Relaxed point defects in Ba3Y2O6 (I4/mmm)

Each is one defect in a periodic cell, named by the atoms that it adds and removes. Nearby atoms may have rearranged, and its site needn't be the most stable one. Unless it was free, the lattice is the bulk crystal's, which may come from another functional.

One Ba vacancy (Ba14O30Y10, charge -2), loosely relaxed in r2SCAN:
54
Lattice="8.748 -4.374 0 -4.374 -8.748 0 -2.187 -2.187 -10.7375" pbc="T T T"
Ba -2.175 -10.944 -10.736
Ba 2.178 -10.94 -10.722
Ba -2.181 -6.592 -10.72
Ba 2.153 -6.532 -10.719
Ba 6.572 -6.554 -10.635
O -4.301 -10.924 -9.057
O 4.373 -10.939 -9.061
O 2.18 -4.363 -9.083
O 2.174 -13.058 -9.042
O -0.016 -10.948 -8.985
O -2.196 -8.751 -8.978
O 4.284 -6.571 -9.001
O -2.18 -4.447 -9.023
O 2.194 -8.767 -8.92
O 0.006 -6.553 -8.947
Y 0.013 -13.165 -8.523
Y -4.413 -8.768 -8.528
Y 0.001 -8.758 -8.539
Y 4.417 -8.731 -8.51
Y -0.027 -4.324 -8.521
Ba -2.171 -10.997 -6.81
Ba 2.262 -10.919 -6.815
Ba -2.261 -6.591 -6.814
Ba 2.164 -6.485 -6.821
O -4.222 -8.39 -6.459
O 0.381 -4.499 -6.455
O 3.992 -4.22 -6.457
O 4.253 -9.155 -6.444
O -0.02 -8.776 -6.43
O 2.035 -11.223 -4.29
O -2.465 -10.768 -4.286
O 2.478 -6.724 -4.302
O -2.018 -6.309 -4.291
O 6.559 -6.538 -4.067
Ba -4.494 -8.853 -3.978
Ba 4.504 -8.642 -3.979
Ba 4.489 -4.497 -3.99
Ba -0.119 -4.244 -3.984
Ba -0.01 -8.758 -3.874
Y 2.186 -10.965 -2.202
Y 2.214 -6.568 -2.218
Y -2.181 -6.544 -2.202
Y 2.155 -2.178 -2.198
Y 6.563 -6.55 -1.979
O -0.025 -10.919 -1.867
O 4.377 -10.934 -1.901
O 2.178 -8.772 -1.859
O 2.175 -4.376 -1.913
O -2.168 -8.727 -1.837
O 0.028 -6.586 -1.848
O -2.18 -4.383 -1.698
O 4.357 -6.554 -1.647
O 6.562 -4.355 -1.632
O 0.01 -2.177 -1.644

One interstitial Ba atom (Ba16O30Y10, charge +2), relaxed in r2SCAN:
56
Lattice="8.748 -4.374 0 -4.374 -8.748 0 -2.187 -2.187 -10.7375" pbc="T T T"
O 0.078 -10.943 -9.274
O -4.365 -10.981 -9.217
O 2.158 -4.365 -9.145
O 2.196 -13.244 -9.046
O 4.315 -10.995 -8.993
O -2.16 -8.808 -9.035
O 4.251 -6.632 -9.02
O -2.226 -4.424 -9.018
O 0.061 -6.618 -8.941
Y -0.013 -13.152 -8.834
Y -4.314 -8.857 -8.702
Y -0.073 -4.371 -8.726
Y 0.007 -8.805 -8.518
Y 4.365 -8.801 -8.486
O 2.181 -8.849 -8.152
Ba 2.195 -11.501 -7.076
Ba 2.176 -6.095 -7.127
Ba -2.232 -10.944 -6.827
Ba 6.605 -6.684 -6.841
Ba -2.189 -6.622 -6.821
O 4.291 -4.287 -6.712
O -4.391 -8.938 -6.588
O 0.015 -4.246 -6.606
O -0.332 -8.851 -6.399
O 4.708 -8.797 -6.379
Ba 2.181 -8.78 -5.433
O 2.215 -11.319 -4.481
O 2.241 -6.255 -4.472
O -2.308 -11.01 -4.249
O -2.222 -6.606 -4.19
O 6.578 -6.599 -4.242
Ba 4.353 -4.392 -4.086
Ba -4.445 -8.842 -3.999
Ba 0.061 -4.391 -3.991
Ba -0.524 -8.814 -3.775
Ba 4.892 -8.786 -3.78
O 2.181 -8.786 -2.735
Y 2.179 -10.962 -2.375
Y 2.197 -6.616 -2.351
Y -2.199 -6.613 -2.066
Y 6.585 -6.543 -2.119
Y 2.122 -2.29 -2.134
O -0.001 -10.932 -1.868
O 0.024 -6.686 -1.85
O -2.288 -8.807 -1.821
O 2.177 -4.453 -1.789
O -2.118 -4.409 -1.765
O 6.536 -4.376 -1.816
O 4.325 -10.858 -1.74
O 4.352 -6.671 -1.676
O -0.022 -2.243 -1.724
Ba 4.348 -4.366 -0.163
Ba 8.686 -4.423 -0.057
Ba -0.007 -8.774 -0.044
Ba 4.461 -8.803 -0.033
Ba 0.02 -4.447 -0.02

One interstitial Y atom (Ba15O30Y11, charge +3), loosely relaxed in r2SCAN:
56
Lattice="8.748 -4.374 0 -4.374 -8.748 0 -2.187 -2.187 -10.7375" pbc="T T T"
Ba 2.196 -15.288 -10.693
O 2.186 -4.345 -9.392
O -0.088 -10.925 -9.117
O -2.226 -8.645 -9.127
O 2.231 -8.87 -8.977
O 0.113 -6.565 -9.01
O -4.387 -10.89 -8.871
O -2.163 -4.468 -8.929
O 2.173 -13.029 -8.848
O 4.393 -6.589 -8.809
Y -0.085 -13.143 -8.705
Y -0.005 -8.749 -8.749
Y 0.089 -4.329 -8.724
Y 4.398 -8.78 -8.454
Y -4.374 -8.715 -8.471
O 4.399 -10.938 -8.007
Ba 1.614 -10.944 -7.011
Ba -1.599 -6.525 -7.022
Ba -2.255 -10.929 -6.779
Ba 6.577 -6.566 -6.828
Ba 2.255 -6.526 -6.823
O -0.066 -8.792 -6.601
O 0.198 -4.511 -6.598
O 4.134 -4.173 -6.589
O -4.313 -8.797 -6.314
O 4.438 -8.714 -6.313
Y 4.409 -10.953 -5.756
O 2.671 -10.957 -4.483
O -2.617 -6.515 -4.442
O 2.422 -6.432 -4.275
O 6.626 -6.653 -4.187
O 1.899 -2.347 -4.23
Ba 4.314 -4.428 -3.971
Ba 0.033 -4.308 -3.991
Ba -0.027 -8.73 -3.892
Ba 4.383 -8.384 -3.764
Ba -4.374 -9.11 -3.711
Y 2.277 -10.955 -2.333
O 0.066 -10.943 -2.329
Y -2.295 -6.536 -2.28
O -0.07 -6.529 -2.17
Y 2.142 -6.516 -2.187
Y 6.57 -6.574 -2.054
Y 2.243 -2.231 -2.146
O -2.169 -8.74 -1.896
O 2.168 -8.748 -1.905
O 4.361 -6.558 -1.763
O 6.597 -4.364 -1.791
O 0.021 -2.184 -1.671
O 4.361 -10.959 -1.604
O -2.222 -4.399 -1.609
O 2.201 -4.38 -1.646
Ba 4.275 -8.779 -0.065
Ba -0.027 -8.665 -0.078
Ba 0.039 -4.352 -0.086
Ba 4.428 -4.447 -0.038

O in place of one Ba atom (Ba14O31Y10, charge -2), loosely relaxed in r2SCAN:
55
Lattice="8.748 -4.374 0 -4.374 -8.748 0 -2.187 -2.187 -10.7375" pbc="T T T"
Ba 6.556 -6.584 -10.652
O 2.174 -13.058 -9.123
O 4.381 -10.941 -9.096
O 2.198 -8.776 -9.05
O -2.174 -4.441 -9.054
O 2.189 -4.38 -9.148
O -0.014 -10.951 -9.03
O -4.291 -10.923 -9.046
O -2.198 -8.73 -8.997
O 0.016 -6.553 -8.999
O 4.278 -6.575 -8.997
Y 0.01 -13.16 -8.564
Y -4.413 -8.76 -8.555
Y 0.002 -8.762 -8.615
Y 4.41 -8.741 -8.554
Y -0.004 -4.329 -8.557
Ba -2.177 -10.957 -6.864
Ba -2.237 -6.57 -6.861
Ba 2.184 -6.513 -6.875
Ba 2.221 -10.929 -6.845
O 4.186 -9.158 -6.494
O 0.028 -8.831 -6.518
O -4.176 -8.356 -6.498
O 0.425 -4.538 -6.504
O 3.967 -4.19 -6.504
O 6.593 -7.281 -4.354
O 6.54 -5.781 -4.352
O 2.003 -11.062 -4.29
O -2.309 -10.732 -4.31
O 2.183 -6.801 -4.319
O -1.926 -6.535 -4.3
Ba 4.329 -8.777 -3.993
Ba -4.32 -8.688 -4.001
Ba 0.014 -8.739 -3.969
Ba 0.039 -4.443 -4.014
Ba 4.341 -4.264 -4
Y 2.172 -10.971 -2.189
Y 2.209 -6.586 -2.226
Y -2.146 -6.536 -2.199
Y 6.572 -6.544 -2.227
Y 2.148 -2.144 -2.213
O 4.389 -10.913 -2.071
O 2.18 -4.368 -2.003
O -0.036 -10.927 -1.878
O 4.392 -6.554 -1.863
O 2.203 -8.778 -1.807
O -2.198 -8.711 -1.768
O 0.044 -6.568 -1.772
O -0.02 -2.172 -1.776
O -2.175 -4.369 -1.721
O 6.572 -4.364 -1.621
Ba 0.008 -8.753 -0.025
Ba 4.398 -8.733 -0.035
Ba -0.015 -4.374 -0.027
Ba 4.371 -4.372 -0.027

O in place of one Ba atom (Ba14O31Y10, charge -4), loosely relaxed in r2SCAN:
55
Lattice="8.748 -4.374 0 -4.374 -8.748 0 -2.187 -2.187 -10.7375" pbc="T T T"
Ba -2.057 -11.004 -10.689
Ba 2.233 -10.989 -10.668
Ba 2.079 -6.505 -10.725
Ba -2.263 -6.533 -10.641
O 4.421 -6.511 -9.825
O -4.244 -10.958 -9.125
O 0.069 -10.875 -9.083
O 2.205 -13.162 -9.05
O 4.365 -11.039 -9.034
O -2.179 -8.769 -8.959
O -0.045 -6.511 -8.988
O -2.195 -4.349 -8.953
O 2.241 -4.428 -8.801
O 2.27 -8.559 -8.657
Y 0.009 -8.745 -8.58
Y -4.404 -8.798 -8.499
Y -0.037 -4.299 -8.474
Y 0.1 -13.411 -8.386
Y 4.5 -8.221 -8.26
O 4.361 -6.393 -6.998
Ba 2.307 -10.835 -6.866
Ba -2.03 -10.95 -6.819
Ba -2.311 -6.566 -6.836
Ba 1.819 -6.595 -6.696
O 0.082 -12.29 -6.474
O -0.122 -8.704 -6.47
O 4.463 -9.371 -6.41
O -4.241 -8.481 -6.42
O 0.208 -4.525 -6.41
Ba 4.707 -5.101 -4.602
O -2.476 -10.899 -4.293
O 2.16 -10.446 -4.283
O 2.405 -6.714 -4.203
O -1.994 -6.47 -4.237
O 6.557 -6.974 -4.089
Ba 4.416 -8.844 -3.999
Ba -4.274 -8.842 -3.928
Ba 0.061 -8.781 -3.886
Ba -0.156 -4.265 -3.938
O 6.544 -4.42 -2.547
Y 2.172 -10.993 -2.262
Y -2.124 -6.584 -2.154
Y 2.22 -2.283 -2.229
Y 2.246 -6.582 -2.112
O -2.13 -8.804 -1.95
Y 6.555 -6.563 -2.028
O 4.393 -11.024 -1.897
O 0.007 -10.925 -1.708
O 2.233 -8.781 -1.715
O 0.051 -6.646 -1.747
O -2.159 -4.426 -1.663
O 2.107 -4.409 -1.722
O 0.021 -2.163 -1.703
O 4.388 -6.554 -1.499
Ba -4.191 -8.746 -0.005

O in place of one Ba atom (Ba14O31Y10, charge -3, atomic moments summing to 0.9 μB), loosely relaxed in r2SCAN:
55
Lattice="8.748 -4.374 0 -4.374 -8.748 0 -2.187 -2.187 -10.7375" pbc="T T T"
Ba -2.069 -11.001 -10.687
Ba 2.184 -10.956 -10.656
Ba -6.333 -10.914 -10.733
Ba -2.211 -6.506 -10.652
Ba 2.056 -6.499 -10.727
O 4.433 -6.517 -9.879
O 2.242 -13.106 -9.041
O -4.216 -10.928 -9.044
O 0.039 -10.898 -9.035
O -2.204 -8.714 -9.021
O -0.054 -6.51 -8.965
O -2.172 -4.333 -9.005
O 4.376 -10.847 -8.832
O 2.247 -4.448 -8.805
O 2.233 -8.575 -8.726
Y -0.017 -8.738 -8.592
Y -4.385 -8.783 -8.463
Y -0.023 -4.297 -8.462
Y 0.108 -13.42 -8.419
Y 4.487 -8.262 -8.411
O 4.378 -6.482 -7.054
Ba -2.029 -10.98 -6.809
Ba 2.212 -10.844 -6.846
Ba -2.229 -6.576 -6.817
Ba 1.837 -6.616 -6.715
O 0.083 -12.367 -6.49
O 4.425 -9.357 -6.492
O -0.147 -8.684 -6.484
O -4.19 -8.482 -6.413
O 0.198 -4.575 -6.404
Ba 4.728 -5.171 -4.615
O -2.45 -10.882 -4.285
O 2.163 -10.437 -4.281
O 2.435 -6.747 -4.219
O -2.084 -6.422 -4.228
Ba 4.404 -8.871 -3.965
O 6.509 -7.064 -4.046
Ba -4.249 -8.833 -3.921
Ba 0.062 -8.782 -3.89
Ba -0.153 -4.264 -3.945
O 6.538 -4.431 -2.595
Y 2.166 -11.013 -2.257
Y 2.223 -2.271 -2.222
Y -2.125 -6.57 -2.141
Y 2.249 -6.582 -2.134
Y 6.557 -6.562 -2.012
O 4.387 -11.016 -1.89
O -2.111 -8.789 -1.923
O 0.056 -6.639 -1.813
O 0.01 -10.915 -1.704
O 2.253 -8.78 -1.688
O 2.091 -4.405 -1.718
O 0.024 -2.153 -1.709
O 4.387 -6.553 -1.518
O -2.171 -4.433 -1.535

O in place of one Y atom (Ba15O31Y9, charge +1), loosely relaxed in r2SCAN:
55
Lattice="8.748 -4.374 0 -4.374 -8.748 0 -2.187 -2.187 -10.7375" pbc="T T T"
Ba -2.195 -10.925 -10.681
O 2.203 -13.133 -9.151
O -4.411 -10.958 -9.057
O 0.013 -6.529 -9.078
O 4.386 -6.549 -9.078
O -2.21 -4.358 -9.067
O -2.216 -8.731 -8.959
O 2.194 -8.745 -8.986
O 0.005 -10.932 -8.836
O 4.357 -10.933 -8.806
Y -4.409 -8.779 -8.552
Y -0.011 -8.709 -8.609
Y -0.014 -4.373 -8.559
O 2.207 -4.345 -8.592
Y 0.057 -13.141 -8.532
Y 4.379 -8.723 -8.546
Ba 6.581 -6.601 -6.878
Ba 2.15 -10.955 -6.812
Ba -2.22 -10.883 -6.831
Ba 2.193 -6.61 -6.828
Ba -2.161 -6.532 -6.825
O -0.018 -8.57 -6.512
O -4.51 -9.006 -6.431
O 4.468 -8.492 -6.44
O 4.799 -4.514 -6.438
O -0.297 -4.317 -6.447
O -1.832 -11.044 -4.292
O 2.154 -10.6 -4.265
O -2.227 -6.665 -4.279
O 1.996 -6.513 -4.269
Ba -0.01 -8.734 -4.009
Ba 4.357 -8.742 -3.862
Ba -0.029 -4.412 -3.868
Ba 4.414 -4.426 -3.88
Ba -4.423 -8.792 -3.819
O 6.537 -6.683 -3.835
O 6.544 -6.676 -2.541
Y 2.168 -10.856 -2.173
Y -2.211 -6.612 -2.192
Y 2.123 -6.56 -2.171
Y 2.279 -2.22 -2.201
O 6.551 -4.314 -2.112
O 0.072 -2.219 -2.102
O 4.341 -6.579 -2.02
O -2.194 -4.36 -1.999
O 4.36 -10.915 -1.831
O -2.208 -8.767 -1.848
O -0.032 -6.552 -1.738
O 2.196 -4.393 -1.749
O 0.015 -10.934 -1.594
O 2.206 -8.717 -1.632
Ba 4.458 -4.473 -0.065
Ba 8.676 -4.43 -0.084
Ba 4.431 -8.705 -0.004
Ba -0.044 -4.295 -0.023

O in place of one Y atom (Ba15O31Y9, charge -1), loosely relaxed in r2SCAN:
55
Lattice="8.748 -4.374 0 -4.374 -8.748 0 -2.187 -2.187 -10.7375" pbc="T T T"
Ba -2.175 -10.902 -10.696
Ba 2.301 -10.875 -10.712
Ba 2.162 -6.502 -10.634
O 2.195 -13.119 -9.232
O 2.169 -8.735 -9.043
O 4.381 -6.55 -9.019
O -0.027 -6.534 -9.03
O -4.383 -10.951 -8.942
O 0.01 -10.898 -8.873
O 4.368 -10.918 -8.907
O -2.208 -8.749 -8.87
O -2.198 -4.388 -8.852
O 2.205 -4.346 -8.925
Y 0.042 -13.098 -8.65
Y -4.412 -8.746 -8.606
Y -0.002 -8.699 -8.562
Y 4.341 -8.726 -8.571
Y 0.009 -4.383 -8.531
Ba 6.542 -6.505 -6.957
Ba -2.207 -11.009 -6.835
Ba -2.254 -6.56 -6.847
Ba 2.24 -10.902 -6.747
Ba 2.194 -6.533 -6.746
O 4.486 -4.433 -6.554
O 4.257 -8.784 -6.465
O -4.61 -8.733 -6.494
O 0.143 -8.533 -6.474
O 0.217 -4.342 -6.428
O 6.593 -6.699 -4.501
O -2.015 -6.364 -4.35
O 1.727 -10.975 -4.265
O -2.031 -10.736 -4.291
O 2.567 -6.556 -4.255
Ba -0.038 -8.78 -4
Ba 4.458 -4.471 -4.013
Ba 4.741 -8.423 -3.885
Ba -4.701 -9.257 -3.833
Ba -0.306 -4.231 -3.813
Y -2.265 -6.741 -2.276
Y 2.195 -10.837 -2.232
Y 2.174 -6.531 -2.207
Y 2.331 -2.223 -2.167
O 4.266 -11.418 -2.073
O 0.055 -6.644 -1.956
O 6.305 -4.627 -1.896
O 2.425 -8.722 -1.796
O 4.59 -6.342 -1.839
O 2.291 -4.418 -1.772
O 0.222 -2.245 -1.788
O -2.059 -8.834 -1.592
O -2.3 -4.737 -1.608
O 0.133 -10.916 -1.526
O 5.955 -5.992 -1.446
Ba -0.12 -4.288 -0.122
Ba 0.006 -0.164 -0.068

O in place of one Y atom (Ba15O31Y9, charge -3), loosely relaxed in r2SCAN:
55
Lattice="8.748 -4.374 0 -4.374 -8.748 0 -2.187 -2.187 -10.7375" pbc="T T T"
Ba -2.212 -10.931 -10.72
Ba 2.201 -10.733 -10.695
Ba 2.393 -6.585 -10.723
O 0 -6.545 -9.299
O 2.163 -13.16 -9.183
O 4.36 -10.904 -8.958
O 2.238 -4.342 -8.986
O -4.362 -10.953 -8.796
O 2.206 -8.713 -8.765
O 4.403 -6.6 -8.823
O -2.172 -4.386 -8.756
O -2.223 -8.748 -8.734
Y 0.012 -13.096 -8.565
O 0.016 -10.878 -8.585
Y -4.42 -8.698 -8.597
Y -0.002 -8.645 -8.562
Y 0.059 -4.446 -8.597
Y 4.365 -8.79 -8.399
Ba 6.576 -6.473 -7.165
Ba -2.204 -11.004 -6.813
Ba 2.204 -10.913 -6.691
Ba -2.235 -6.576 -6.7
Ba 2.205 -6.497 -6.661
O -4.739 -8.6 -6.499
O 0.009 -8.267 -6.503
O 0.32 -4.462 -6.485
O 4.373 -4.546 -6.457
O 4.428 -9.082 -6.323
O 6.614 -6.68 -4.77
O -2.356 -10.245 -4.369
O 1.451 -11.028 -4.295
O 2.389 -7.226 -4.261
O -1.621 -6.342 -4.278
Ba -0.019 -8.687 -4.048
Ba -4.678 -9.052 -3.802
Ba -0.249 -4.139 -3.789
Ba 4.682 -8.503 -3.725
Ba 4.7 -4.702 -3.742
O 6.602 -6.616 -3.291
O 2.229 -4.383 -2.805
O 4.345 -10.98 -2.734
Y 2.151 -10.818 -2.276
Y -2.216 -6.667 -2.251
Y 2.311 -2.19 -2.334
Y 2.107 -6.565 -2.249
O -0.02 -10.939 -1.568
O -2.187 -8.757 -1.574
O 0.004 -6.544 -1.606
O 6.673 -4.072 -1.584
O 2.179 -8.76 -1.499
O 4.055 -6.433 -1.464
O 0.354 -2.336 -1.542
O -2.363 -4.734 -1.447
Ba -0.054 -0.221 -0.091
Ba -0.184 -4.336 -0.025

O in place of one Y atom (Ba15O31Y9, charge -2, atomic moments summing to 0.9 μB), loosely relaxed in r2SCAN:
55
Lattice="8.748 -4.374 0 -4.374 -8.748 0 -2.187 -2.187 -10.7375" pbc="T T T"
Ba -2.241 -10.928 -10.708
Ba 2.248 -10.766 -10.698
O -0.008 -6.549 -9.373
O 2.159 -13.161 -9.199
O 4.376 -10.911 -8.903
O 2.201 -8.713 -8.858
O 4.414 -6.589 -8.902
O -2.172 -4.375 -8.858
O 2.245 -4.354 -8.948
O -4.374 -10.963 -8.751
O -2.229 -8.757 -8.783
Y -4.435 -8.713 -8.59
Y -0.006 -8.648 -8.58
Y 0.056 -4.457 -8.608
Y 0.024 -13.106 -8.531
O 0.012 -10.886 -8.469
Y 4.369 -8.767 -8.46
Ba 6.563 -6.527 -7.087
Ba -2.255 -10.94 -6.833
Ba 2.208 -10.906 -6.695
Ba -2.195 -6.532 -6.736
Ba 2.242 -6.547 -6.668
O -4.726 -8.638 -6.485
O 0.012 -8.217 -6.538
O 0.228 -4.524 -6.487
O 4.443 -8.883 -6.365
O 4.478 -4.686 -6.429
O 6.7 -6.705 -4.58
O -2.311 -10.297 -4.351
O 1.506 -10.958 -4.295
O -1.748 -6.379 -4.276
O 2.316 -7.196 -4.225
Ba -0.035 -8.666 -4.074
Ba -4.625 -8.958 -3.797
Ba -0.155 -4.313 -3.821
Ba 4.663 -8.55 -3.712
Ba 4.665 -4.595 -3.731
O 6.662 -6.624 -3.16
O 4.328 -10.947 -2.606
O 2.241 -4.386 -2.604
Y 2.261 -2.168 -2.311
Y 2.127 -10.784 -2.248
Y -2.221 -6.682 -2.213
Y 2.158 -6.602 -2.202
O 0.169 -2.286 -1.779
O 0.016 -6.564 -1.687
O 4.243 -6.506 -1.699
O 6.622 -4.063 -1.657
O -0.052 -10.907 -1.598
O -2.239 -8.776 -1.526
O 2.199 -8.738 -1.394
O -2.33 -4.746 -1.434
Ba 8.626 -4.55 -0.107
Ba -0.182 -4.316 -0.059
Ba 4.558 -4.414 -0.037

Ba in place of one O atom (Ba16O29Y10, charge +2), loosely relaxed in r2SCAN:
55
Lattice="8.748 -4.374 0 -4.374 -8.748 0 -2.187 -2.187 -10.7375" pbc="T T T"
Ba -2.114 -10.943 -10.715
Ba 2.239 -10.986 -10.603
O -2.183 -8.73 -9.135
O -0.061 -6.568 -9.082
O 2.191 -8.691 -9.029
O 2.237 -4.5 -9.019
O -2.196 -4.29 -8.979
O 2.201 -13.18 -8.911
O 0.03 -10.972 -8.946
O -4.288 -10.933 -8.938
O 4.393 -10.918 -8.937
Y -0.047 -8.807 -8.687
Y 0.022 -4.375 -8.711
Y -4.3 -8.705 -8.613
Y 4.372 -8.744 -8.46
Y 0.013 -13.129 -8.406
O 4.391 -6.566 -8.105
Ba 1.639 -6.6 -7.022
Ba -1.704 -2.199 -7.035
Ba -2.101 -10.873 -6.755
Ba -2.236 -6.555 -6.768
Ba 2.222 -10.936 -6.708
O -0.093 -8.712 -6.566
O -0.028 -4.431 -6.582
O -4.221 -8.786 -6.498
O 0.008 -12.794 -6.302
O 4.379 -9.075 -6.329
Ba 4.304 -6.566 -5.398
O 1.877 -6.601 -4.404
O -2.033 -10.719 -4.195
O 2.216 -10.906 -4.086
O -2.183 -6.714 -4.15
Ba -0.004 -8.702 -3.954
Ba -4.213 -8.731 -3.902
Ba 0.062 -4.466 -3.912
Ba 4.446 -9.234 -3.662
Ba 4.454 -3.866 -3.7
O 4.426 -6.529 -2.668
Y 2.244 -6.566 -2.287
Y 6.555 -6.555 -2.184
Y 2.184 -2.144 -2.098
Y 2.231 -10.903 -1.962
Y -2.083 -6.62 -2.032
O 0 -2.178 -1.958
O 0.076 -6.552 -1.806
O -2.207 -4.372 -1.83
O 2.293 -4.376 -1.793
O 0.032 -10.874 -1.678
O 2.352 -8.696 -1.667
O 4.432 -10.987 -1.643
O 6.523 -4.383 -1.604
O -2.186 -8.765 -1.548
Ba 4.343 -4.366 -0.001
Ba -0.012 -4.34 -0.029
Ba 0.01 -0.019 -0.009

Ba in place of one O atom (Ba16O29Y10, charge +4), relaxed in r2SCAN:
55
Lattice="8.748 -4.374 0 -4.374 -8.748 0 -2.187 -2.187 -10.7375" pbc="T T T"
Ba 2.244 -15.196 -10.668
Ba -2.142 -10.965 -10.709
Ba -2.156 -6.646 -10.695
Ba 2.069 -6.428 -10.685
Ba 2.224 -11.054 -10.553
O 2.224 -8.673 -9.187
O -2.255 -4.305 -9.229
O -2.167 -8.766 -9.079
O 0.015 -11.002 -8.993
O -0.105 -6.573 -8.992
O 2.208 -13.192 -8.891
O -4.346 -10.914 -8.914
O 4.398 -10.913 -8.902
O 2.171 -4.466 -8.882
Y -0.005 -8.845 -8.696
Y -0.063 -4.352 -8.703
Y -4.286 -8.685 -8.572
Y 4.371 -8.731 -8.476
Y 0.005 -13.138 -8.389
O 4.39 -6.566 -8.078
Ba 1.574 -6.576 -7.032
Ba -1.698 -2.11 -7.008
Ba -2.079 -10.843 -6.767
Ba -2.236 -6.518 -6.761
Ba 2.2 -10.925 -6.664
O 0.06 -8.811 -6.574
O -0.263 -4.43 -6.576
O -4.285 -8.877 -6.459
O 0.17 -12.841 -6.292
O 4.44 -9.06 -6.326
Ba 4.226 -6.59 -5.432
O 1.903 -6.525 -4.389
O -1.84 -10.734 -4.234
O -2.133 -6.635 -4.111
O 2.329 -11.088 -4.019
Ba 0.018 -8.708 -3.925
Ba -4.207 -8.58 -3.908
Ba 0.012 -4.573 -3.936
Ba 4.431 -3.827 -3.726
Ba 4.44 -9.248 -3.634
O 4.645 -6.516 -2.867
O -0.191 -2.165 -2.66
Y 2.296 -6.555 -2.286
Y 2.09 -2.135 -2.199
Y -2.053 -6.616 -1.989
Y 2.219 -10.929 -1.905
Y 6.566 -6.548 -1.89
O 2.402 -8.702 -1.768
O 0.135 -6.6 -1.806
O 2.243 -4.356 -1.801
O 4.443 -10.977 -1.659
O -0.014 -10.852 -1.717
O -2.187 -4.354 -1.674
O -2.245 -8.784 -1.608
O 6.515 -4.413 -1.32

Ba in place of one O atom (Ba16O29Y10, charge +3, atomic moments summing to 0.3 μB), loosely relaxed in r2SCAN:
55
Lattice="8.748 -4.374 0 -4.374 -8.748 0 -2.187 -2.187 -10.7375" pbc="T T T"
Ba -6.515 -10.907 -10.717
Ba -2.122 -10.945 -10.714
Ba 2.112 -6.504 -10.712
Ba 2.231 -11.011 -10.586
O -2.17 -8.737 -9.094
O 2.21 -8.684 -9.12
O -2.227 -4.295 -9.085
O 0.028 -10.986 -8.98
O -0.086 -6.569 -9.027
O 2.203 -13.196 -8.92
O -4.312 -10.924 -8.945
O 4.391 -10.917 -8.921
O 2.207 -4.485 -8.948
Y -0.02 -8.824 -8.689
Y -0.014 -4.361 -8.702
Y -4.292 -8.699 -8.592
Y 4.365 -8.737 -8.462
Y 0.01 -13.137 -8.402
O 4.381 -6.567 -8.08
Ba 1.612 -6.579 -7.019
Ba -1.706 -2.162 -7.033
Ba -2.078 -10.855 -6.764
Ba -2.232 -6.527 -6.77
Ba 2.197 -10.929 -6.685
O 0.022 -8.789 -6.565
O -0.149 -4.434 -6.575
O -4.249 -8.864 -6.48
O 0.08 -12.81 -6.302
O 4.397 -9.065 -6.321
Ba 4.266 -6.572 -5.4
O 1.871 -6.531 -4.395
O -1.897 -10.727 -4.21
O -2.162 -6.679 -4.136
O 2.301 -11.052 -4.048
Ba -4.209 -8.671 -3.906
Ba -0.001 -8.691 -3.933
Ba 0.046 -4.491 -3.918
Ba 4.412 -9.254 -3.651
Ba 4.424 -3.837 -3.72
O 4.455 -6.518 -2.738
Y 2.255 -6.552 -2.282
O -0.035 -2.171 -2.28
Y 6.552 -6.543 -2.141
Y 2.165 -2.132 -2.131
Y -2.076 -6.607 -2.016
Y 2.229 -10.934 -1.927
O 0.087 -6.554 -1.784
O 2.266 -4.36 -1.775
O -2.216 -4.335 -1.774
O 0.028 -10.872 -1.681
O 2.356 -8.711 -1.749
O 4.437 -10.985 -1.642
O -2.194 -8.76 -1.578
O 6.52 -4.432 -1.452
Ba 0.004 -4.379 0

Y in place of one O atom (Ba15O29Y11, charge +3), relaxed in r2SCAN:
55
Lattice="8.748 -4.374 0 -4.374 -8.748 0 -2.187 -2.187 -10.7375" pbc="T T T"
Ba -2.147 -10.96 -10.68
Ba 2.235 -6.523 -10.712
Ba 2.275 -11.021 -10.543
O -2.218 -8.7 -9.196
O -0.019 -6.551 -9.097
O 4.384 -6.531 -9.099
O -2.207 -4.348 -8.954
O -4.366 -10.915 -8.948
O 2.158 -8.748 -8.92
O 2.214 -4.423 -8.939
O 2.2 -13.089 -8.77
Y -0.089 -8.779 -8.652
Y -0.003 -4.353 -8.679
O -0.005 -10.988 -8.529
O 4.361 -10.865 -8.548
Y -4.314 -8.712 -8.526
Y 4.377 -8.641 -8.493
Y -0.001 -13.208 -8.394
Ba 1.755 -6.571 -7.067
Ba 6.906 -6.569 -6.966
Ba -2.239 -10.911 -6.758
Ba 2.202 -10.827 -6.822
Ba -2.132 -6.533 -6.779
O -0.175 -8.458 -6.561
O -0.026 -4.424 -6.548
O -4.198 -9.025 -6.439
O 4.318 -8.367 -6.318
O 4.348 -4.852 -6.255
Y 4.177 -6.618 -5.066
O 2.085 -6.659 -4.423
O -1.91 -10.79 -4.2
O 2.158 -10.738 -4.118
O -2.298 -6.687 -4.141
Ba -0.014 -8.679 -3.988
Ba -4.214 -8.776 -3.866
Ba 0.126 -4.472 -3.908
Ba 4.526 -3.82 -3.755
Ba 4.485 -9.316 -3.693
O 4.442 -6.582 -2.859
Y 2.27 -6.588 -2.242
Y 6.559 -6.588 -2.238
Y 2.225 -2.171 -2.101
Y 2.235 -10.872 -1.973
Y -2.081 -6.637 -2.017
O 0.097 -6.553 -1.968
O 0.013 -2.233 -2.029
O 6.532 -4.388 -1.917
O 2.328 -4.416 -1.825
O -2.245 -4.385 -1.698
O 4.425 -10.985 -1.611
O 0.06 -10.89 -1.621
O -2.142 -8.782 -1.6
O 2.396 -8.668 -1.468
Ba 8.719 -4.409 -0.006
Ba 0.02 -4.326 -0.033
